Relaxed point defects in KBa17Sc9Li9Si18 (Pmm2)

Each is one defect in a periodic cell, named by the atoms that it adds and removes. Nearby atoms may have rearranged, and its site needn't be the most stable one. Unless it was free, the lattice is the bulk crystal's, which may come from another functional.

One K vacancy (Ba34KLi18Sc18Si36), relaxed in r2SCAN+rVV10:
107
Lattice="0 0 -15.2707 0 14.018 7.6354 14.0319 0 -22.9061" pbc="T T T"
Si 11.599 2.402 -32.012
Li 11.723 0 -30.679
Li 11.684 4.674 -30.534
Si 9.343 0 -29.055
Ba 11.778 2.282 -27.98
Ba 11.701 7.009 -27.927
Ba 11.849 11.824 -27.831
Ba 9.388 0 -25.518
Ba 9.362 4.658 -25.515
Si 7.051 2.332 -24.364
Si 11.66 2.39 -24.411
Si 11.694 6.999 -24.378
Si 11.599 11.616 -24.377
Li 11.729 0 -22.996
Li 7.049 0 -22.882
Sc 9.394 2.342 -22.864
Li 7.028 4.674 -22.884
Li 11.696 4.653 -22.872
Sc 9.358 7.003 -22.891
Li 11.684 9.344 -22.898
Sc 9.319 11.674 -22.882
Si 4.689 0 -21.419
Si 9.397 0 -21.389
Si 9.371 4.677 -21.39
Si 9.35 9.336 -21.403
Ba 7.034 2.334 -20.27
Ba 7.016 7.009 -20.265
Ba 11.701 7.009 -20.291
Ba 6.998 11.684 -20.27
Ba 11.778 11.736 -20.344
Ba 11.849 2.194 -20.195
Ba 4.644 0 -17.882
Ba 9.35 0 -17.85
Ba 4.67 4.658 -17.88
Ba 9.349 4.665 -17.883
Ba 9.362 9.36 -17.88
Si 2.372 2.39 -16.776
Si 11.66 11.627 -16.776
Si 6.981 2.332 -16.729
Si 7.016 7.009 -16.724
Si 11.694 7.019 -16.743
Si 7.051 11.686 -16.729
Li 2.303 0 -15.361
Sc 4.674 7.003 -15.255
Sc 9.358 7.015 -15.255
Li 6.983 0 -15.247
Sc 4.638 2.342 -15.229
Sc 9.319 2.344 -15.246
Li 2.336 4.653 -15.237
Li 7.004 4.674 -15.248
Li 7.028 9.344 -15.248
Li 11.696 9.365 -15.237
Sc 4.713 11.674 -15.246
Sc 9.394 11.676 -15.229
Si 0 0 -13.973
Si 4.635 0 -13.754
Si 4.661 4.677 -13.755
Si 9.35 4.682 -13.767
Si 4.682 9.336 -13.767
Si 9.371 9.341 -13.755
Ba 2.331 7.009 -12.656
Ba 2.183 2.194 -12.56
Ba 6.998 2.334 -12.634
Ba 7.016 7.009 -12.629
Ba 7.034 11.684 -12.634
Ba 4.682 0 -10.215
Ba 0 4.671 -10.22
Ba 4.683 4.665 -10.248
Ba 4.67 9.36 -10.245
Ba 9.349 9.353 -10.248
Si 2.433 2.402 -9.106
Si 2.338 7.019 -9.107
Si 7.016 7.009 -9.089
Si 2.372 11.627 -9.141
Si 6.981 11.686 -9.094
Sc 0 2.178 -7.859
Li 2.309 0 -7.773
Sc 0 11.688 -7.728
Sc 4.713 2.344 -7.611
Li 2.348 4.674 -7.628
Sc 0 7.024 -7.635
Sc 4.674 7.015 -7.62
Li 7.004 9.344 -7.613
Li 2.336 9.365 -7.602
Sc 4.638 11.676 -7.594
Si 0 0 -6.223
Si 0 4.624 -6.24
Si 4.682 4.682 -6.132
Si 4.661 9.341 -6.12
Si 0 9.362 -6.136
Ba 2.254 2.282 -5.074
Ba 2.331 7.009 -5.021
Ba 2.183 11.824 -4.925
K 0 0 -2.625
Ba 0 4.657 -2.64
Ba 0 9.347 -2.584
Ba 4.683 9.353 -2.612
Si 2.338 6.999 -1.472
Si 2.433 11.616 -1.471
Sc 0 11.84 -0.224
Sc 0 2.33 -0.093
Sc 0 6.994 0.001
Li 2.348 9.344 0.008
Si 0 9.394 1.396
Si 0 4.656 1.499
Ba 2.254 11.736 2.562
Ba 0 9.361 4.995

One Li vacancy (Ba34K2Li17Sc18Si36), relaxed in r2SCAN+rVV10:
107
Lattice="0 0 -15.2707 0 14.018 7.6354 14.0319 0 -22.9061" pbc="T T T"
Si 11.658 2.381 -32.031
Li 11.715 4.671 -30.539
Si 14.027 14.016 -29.129
Ba 11.766 2.284 -27.917
Ba 11.714 7.019 -27.915
Ba 11.753 11.73 -27.924
Ba 9.354 0.023 -25.52
Ba 9.362 4.669 -25.519
Ba 14.03 9.359 -25.524
Si 7.016 2.339 -24.4
Si 11.652 2.38 -24.381
Si 11.691 7.01 -24.376
Si 11.654 11.63 -24.393
Li 11.711 0.005 -22.969
Sc 14.029 2.304 -22.981
Sc 14.03 11.71 -22.983
Li 11.722 14.014 -22.97
Li 7.016 0.005 -22.898
Sc 9.351 2.346 -22.89
Li 7.016 4.674 -22.89
Li 11.684 4.671 -22.895
Sc 9.353 7.005 -22.894
Sc 14.028 7.013 -22.906
Li 11.685 9.342 -22.895
Sc 9.358 11.672 -22.894
Si 4.669 0 -21.422
Si 9.363 0 -21.422
Si 9.354 4.677 -21.383
Si 14.024 4.66 -21.442
Si 9.358 9.34 -21.411
Si 14.027 9.361 -21.438
Si 9.365 14.014 -21.414
Ba 7.016 2.324 -20.277
Ba 11.734 2.304 -20.281
Ba 7.016 7.017 -20.269
Ba 11.679 6.993 -20.277
Ba 7.016 11.688 -20.281
Ba 11.752 11.729 -20.287
Ba 9.362 9.36 -17.888
Ba 4.776 4.664 -17.768
Ba 9.256 4.664 -17.768
Si 7.016 2.226 -16.761
Si 2.373 2.381 -16.76
Si 11.7 7.011 -16.752
Si 11.657 11.641 -16.758
Si 7.016 7.111 -16.743
Si 7.016 11.69 -16.743
Sc 4.653 2.321 -15.256
Sc 9.379 2.321 -15.256
Li 2.317 4.671 -15.269
Sc 4.646 7.03 -15.259
Sc 9.386 7.03 -15.259
Li 11.697 9.353 -15.261
Sc 4.672 11.68 -15.26
Sc 9.36 11.68 -15.26
Li 7.016 9.366 -15.245
Si 4.558 4.677 -13.751
Si 9.474 4.677 -13.751
Si 4.67 9.346 -13.769
Si 9.362 9.346 -13.769
Ba 7.016 2.441 -12.767
Ba 7.016 6.902 -12.764
Ba 2.266 2.284 -12.646
Ba 2.318 7.019 -12.644
Ba 7.016 11.682 -12.647
K 0.001 0.001 -10.27
Ba 4.694 9.329 -10.258
Ba 9.338 9.329 -10.258
Ba 4.677 0.023 -10.25
Ba -0.001 4.658 -10.249
Ba 4.67 4.669 -10.248
Ba 4.652 14.005 -10.244
Ba 9.38 14.005 -10.244
Si 2.38 2.38 -9.111
Si 2.34 7.01 -9.105
Si 7.016 7.005 -9.118
Si 2.378 11.63 -9.122
Si 7.016 11.675 -9.108
Li 2.321 0.005 -7.699
Sc 0.003 2.304 -7.71
Sc 0.001 11.71 -7.712
Li 2.31 14.014 -7.7
Sc 4.681 2.346 -7.62
Li 2.348 4.671 -7.624
Sc 0.004 7.013 -7.636
Sc 4.679 7.005 -7.623
Li 2.347 9.342 -7.624
Li 7.016 9.338 -7.62
Sc 4.674 11.672 -7.623
Li 7.016 13.996 -7.618
Si 0.008 4.66 -6.171
Si 0.005 9.361 -6.167
Si 4.678 4.677 -6.113
Si 4.673 9.34 -6.141
Si 4.667 14.014 -6.144
Ba 2.298 2.304 -5.011
Ba 2.353 6.993 -5.006
Ba 2.279 11.729 -5.016
K -0.001 0.001 -2.635
Ba 0.001 4.658 -2.614
Ba 4.67 9.36 -2.617
Si 2.331 7.011 -1.482
Si 2.375 11.641 -1.487
Li 2.334 9.353 0.01
Si 0.005 14.016 1.412
Ba 2.279 11.73 2.618
Ba 0.002 9.359 5.018

One Ba vacancy (Ba33K2Li18Sc18Si36), relaxed in r2SCAN+rVV10:
107
Lattice="0 0 -15.2707 0 14.018 7.6354 14.0319 0 -22.9061" pbc="T T T"
Si 11.557 2.323 -31.99
Li 11.702 4.672 -30.633
Ba 11.785 2.304 -28.012
Ba 11.737 6.996 -28.009
Ba 11.754 11.737 -27.923
Ba 9.39 0.017 -25.508
Ba 9.373 4.67 -25.537
Si 7.07 2.338 -24.363
Si 11.657 2.368 -24.424
Si 11.698 7.024 -24.421
Si 11.654 11.621 -24.382
Li 11.706 14.005 -22.981
Li 7.036 0 -22.884
Li 11.717 0.025 -22.932
Sc 9.408 2.341 -22.857
Li 7.066 4.675 -22.871
Li 11.698 4.671 -22.94
Sc 9.413 7.011 -22.859
Li 11.697 9.322 -22.867
Sc 9.353 11.663 -22.883
Si 9.383 0.003 -21.39
Si 9.409 4.678 -21.367
Si 9.383 9.339 -21.381
Si 9.351 14.007 -21.412
Ba 7.047 2.334 -20.261
Ba 7.05 7.01 -20.256
Ba 7.018 11.685 -20.261
Ba 11.759 11.727 -20.297
Ba 11.888 2.427 -20.163
Ba 11.848 6.863 -20.164
Ba 4.642 0.017 -17.873
Ba 9.356 0.003 -17.873
Ba 4.659 4.67 -17.902
Ba 9.348 9.347 -17.882
Ba 9.339 4.67 -17.84
Si 2.375 2.368 -16.789
Si 6.962 2.338 -16.728
Si 6.963 7.007 -16.716
Si 11.597 7.066 -16.714
Si 7.017 11.683 -16.727
Si 11.655 11.652 -16.744
Li 2.315 0.025 -15.297
Li 2.334 4.671 -15.305
Li 11.676 9.361 -15.258
Li 6.996 0 -15.249
Sc 4.624 2.341 -15.222
Sc 9.289 2.339 -15.238
Li 6.966 4.675 -15.236
Sc 4.619 7.011 -15.224
Sc 9.298 7.015 -15.242
Li 6.997 9.344 -15.242
Sc 4.679 11.663 -15.248
Sc 9.354 11.688 -15.246
Si 0 0.007 -13.818
Si 4.649 0.003 -13.755
Si 9.326 4.678 -13.776
Si 9.344 9.353 -13.761
Si 4.681 14.007 -13.776
Si 4.623 4.678 -13.731
Si 4.649 9.339 -13.746
Ba 6.984 2.334 -12.626
Ba 6.982 7.01 -12.62
Ba 7.013 11.685 -12.626
Ba 2.144 2.427 -12.527
Ba 2.184 6.863 -12.528
Ba 4.676 0.003 -10.237
Ba 4.692 4.67 -10.205
Ba 4.684 9.347 -10.247
Ba 9.365 9.333 -10.248
Si 2.475 2.323 -9.084
Si 7.069 7.007 -9.08
Si 2.435 7.066 -9.079
Si 2.377 11.652 -9.108
Si 7.015 11.683 -9.092
Sc 0 2.485 -7.925
Sc 0 6.84 -7.844
Li 2.33 4.672 -7.727
Sc 0 11.732 -7.706
Sc 4.743 2.339 -7.603
Sc 4.734 7.015 -7.607
Li 7.035 9.344 -7.607
Li 2.356 9.361 -7.622
Sc 4.678 11.688 -7.61
Si 0 0.057 -6.345
Si 0 9.309 -6.267
Si 0 4.658 -6.172
Si 4.706 4.678 -6.141
Si 4.688 9.353 -6.125
Ba 2.247 2.304 -5.106
Ba 2.295 6.996 -5.103
Ba 2.278 11.737 -5.017
K 0 0.001 -2.672
Ba 0 9.355 -2.655
Ba 0 4.656 -2.605
Ba 4.667 9.333 -2.613
K 0 14.006 -2.599
Si 2.334 7.024 -1.515
Si 2.378 11.621 -1.476
Sc 0 2.276 -0.108
Sc 0 11.686 -0.082
Li 2.326 14.005 -0.074
Sc 0 7.04 -0.041
Li 2.334 9.322 0.039
Si 0 4.655 1.265
Si 0 9.353 1.505
Ba 2.272 11.727 2.609
Ba 0 9.361 5.062

One Sc vacancy (Ba34K2Li18Sc17Si36), relaxed in r2SCAN+rVV10:
107
Lattice="0 0 -15.2707 0 14.018 7.6354 14.0319 0 -22.9061" pbc="T T T"
Si 11.66 2.396 -32.026
Li 11.703 0.057 -30.579
Li 11.704 4.685 -30.531
Si 9.351 0.026 -29.044
Ba 11.803 2.376 -27.864
Ba 11.722 7.009 -27.889
Ba 11.803 11.642 -27.864
Ba 9.315 4.66 -25.513
Si 6.99 2.325 -24.387
Si 11.63 2.336 -24.364
Si 11.437 7.009 -24.411
Si 11.63 11.682 -24.364
Li 7.016 0 -22.897
Sc 9.318 2.308 -22.89
Li 11.579 4.565 -22.89
Li 6.961 4.665 -22.913
Sc 9.218 7.009 -22.909
Li 11.579 9.453 -22.89
Sc 9.318 11.71 -22.89
Si 4.681 0.026 -21.408
Si 9.311 4.656 -21.431
Si 9.311 9.362 -21.431
Ba 11.967 7.009 -20.772
Ba 11.751 2.24 -20.293
Ba 7.002 2.339 -20.269
Ba 7.001 7.009 -20.267
Ba 7.002 11.679 -20.269
Ba 11.751 11.778 -20.293
Ba 9.376 0.016 -17.883
Ba 4.717 4.66 -17.877
Ba 9.437 4.721 -17.946
Ba 9.437 9.297 -17.946
Ba 9.376 14.002 -17.883
Si 7.042 2.325 -16.752
Si 7.111 7.009 -16.77
Si 11.72 7.009 -16.794
Si 11.66 11.622 -16.755
Si 7.042 11.693 -16.752
Si 2.401 2.336 -16.728
Li 7.016 0 -15.262
Sc 4.714 2.308 -15.254
Sc 9.37 2.361 -15.256
Li 2.453 4.565 -15.255
Li 7.07 4.665 -15.278
Sc 4.814 7.009 -15.273
Sc 9.402 7.009 -15.261
Li 11.704 9.333 -15.261
Li 7.07 9.353 -15.278
Sc 4.714 11.71 -15.254
Sc 9.37 11.657 -15.256
Li 11.703 13.961 -15.308
Si 4.721 4.656 -13.795
Si 9.373 4.684 -13.769
Si 9.373 9.334 -13.769
Si 4.721 9.362 -13.795
Si 9.351 13.992 -13.773
Ba 2.065 7.009 -13.136
Ba 2.281 2.24 -12.657
Ba 7.03 2.339 -12.633
Ba 7.031 7.009 -12.631
Ba 7.03 11.679 -12.633
K 0 0.024 -10.276
Ba 0 4.681 -10.29
Ba 4.595 4.721 -10.31
Ba 4.595 9.297 -10.31
Ba 4.656 0.016 -10.248
Ba 9.315 9.358 -10.242
Ba 4.656 14.002 -10.248
Si 2.312 7.009 -9.159
Si 2.372 2.396 -9.12
Si 6.921 7.009 -9.135
Si 2.372 11.622 -9.12
Si 6.99 11.693 -9.116
Li 2.329 0.057 -7.673
Sc 0 2.358 -7.707
Sc 0 11.66 -7.707
Li 2.329 13.961 -7.673
Sc 4.662 2.361 -7.62
Li 2.328 4.685 -7.625
Sc 0 7.009 -7.642
Sc 4.63 7.009 -7.626
Li 2.328 9.333 -7.625
Li 6.961 9.353 -7.643
Sc 4.662 11.657 -7.62
Si 0 0.096 -6.192
Si 0 13.922 -6.192
Si 0 4.689 -6.131
Si 4.659 4.684 -6.133
Si 0 9.329 -6.131
Si 4.659 9.334 -6.133
Si 4.681 13.992 -6.138
Ba 2.229 2.376 -4.958
Ba 2.31 7.009 -4.983
Ba 2.229 11.642 -4.958
Ba 4.717 9.358 -2.607
Ba 0 4.932 -2.136
Ba 0 9.086 -2.136
Si 2.595 7.009 -1.505
Si 2.401 11.682 -1.458
Sc 0 2.17 -0.074
Sc 0 11.848 -0.074
Li 2.453 9.453 0.016
Si 0 4.395 1.479
Si 0 9.623 1.479
Ba 2.281 11.778 2.613
Ba 0 9.337 4.98
K 0 13.994 4.994

One Si vacancy (Ba34K2Li18Sc18Si35), relaxed in r2SCAN+rVV10:
107
Lattice="0 0 -15.2707 0 14.018 7.6354 14.0319 0 -22.9061" pbc="T T T"
Ba 13.942 4.734 -33.169
Si 11.69 2.384 -32.031
Sc 13.925 2.317 -30.526
Li 11.683 4.673 -30.521
Sc 14.029 7.009 -30.541
Si 9.371 0.001 -29.047
Ba 11.709 2.287 -27.867
Ba 11.698 7.015 -27.925
Ba 11.754 11.725 -27.93
Ba 9.356 4.681 -25.521
Ba 14.025 4.663 -25.512
Ba 14.025 9.36 -25.519
K 14.001 14.003 -25.539
Si 6.977 2.332 -24.381
Si 11.635 2.38 -24.381
Si 11.691 7.008 -24.385
Si 11.657 11.641 -24.39
Li 11.71 0 -22.966
Sc 14.017 2.302 -22.986
Sc 14.026 11.714 -22.982
Li 11.711 14.015 -22.962
Sc 9.335 2.341 -22.894
Li 7.019 4.672 -22.885
Li 11.683 4.669 -22.894
Sc 9.352 7.007 -22.901
Li 11.691 9.35 -22.901
Sc 9.36 11.676 -22.894
Si 4.658 0.023 -21.43
Si 9.352 0.001 -21.411
Si 9.345 4.675 -21.405
Si 14.028 4.656 -21.432
Si 9.353 9.337 -21.411
Ba 11.745 2.288 -20.304
Ba 7.016 7.009 -20.279
Ba 11.683 7.03 -20.311
Ba 7.032 11.664 -20.299
Ba 11.751 11.728 -20.294
Ba 7.065 2.331 -20.226
Ba 4.682 4.67 -17.876
Ba 9.352 4.682 -17.883
Ba 9.355 9.35 -17.88
Ba 14.025 9.368 -17.887
Ba 9.373 14.001 -17.872
K 14.028 14.014 -17.895
Si 11.698 7.004 -16.753
Si 11.654 11.637 -16.759
Si 7.034 2.333 -16.733
Si 2.38 2.379 -16.727
Si 7.016 7.009 -16.734
Si 7.012 11.688 -16.746
Li 7.024 -0.001 -15.257
Sc 4.694 2.34 -15.256
Sc 9.38 2.339 -15.256
Li 2.34 4.677 -15.261
Li 7.024 4.672 -15.252
Sc 4.674 7.012 -15.256
Sc 9.359 7.01 -15.261
Li 7.016 9.346 -15.261
Li 11.693 9.348 -15.262
Sc 9.36 11.675 -15.254
Li 7.024 14.015 -15.251
Sc 4.679 11.671 -15.25
Si 0.003 0.005 -13.848
Si 4.674 0.001 -13.769
Si 4.677 4.673 -13.757
Si 9.369 4.675 -13.769
Si 4.672 9.347 -13.773
Si 9.36 9.341 -13.771
Ba 2.29 2.298 -12.722
Ba 7.028 2.332 -12.652
Ba 2.329 7.009 -12.656
Ba 7.031 7.025 -12.654
Ba 7.023 11.682 -12.647
Ba 4.733 4.72 -10.252
Ba 4.68 9.355 -10.25
Ba 9.358 9.354 -10.245
Ba 4.669 14.012 -10.229
Ba 9.377 14.003 -10.235
Si 2.335 6.948 -9.119
Si 7.004 6.996 -9.106
Si 2.379 11.628 -9.123
Si 7.015 11.682 -9.11
Sc 0.001 11.71 -7.71
Li 2.317 14.011 -7.699
Li 2.335 4.707 -7.588
Sc 4.673 7.007 -7.623
Li 2.339 9.337 -7.624
Li 7.012 9.339 -7.629
Sc 4.674 11.67 -7.617
Sc 4.778 2.338 -7.543
Si 0.013 0.026 -6.23
Si 0.009 4.635 -6.18
Si 4.66 4.649 -6.153
Si 0.002 9.35 -6.171
Si 4.67 9.329 -6.139
Ba 2.33 7.018 -4.999
Ba 2.278 11.73 -5.021
Ba 2.282 2.291 -4.939
Ba 4.677 9.343 -2.611
Ba 4.74 13.945 -2.608
Si 2.339 7.015 -1.48
Si 2.38 11.687 -1.483
Sc -0.001 7.013 -0.002
Li 2.337 9.358 0.011
Li 2.325 13.951 -0.002
Si -0.001 9.366 1.465
Ba 2.276 11.715 2.638
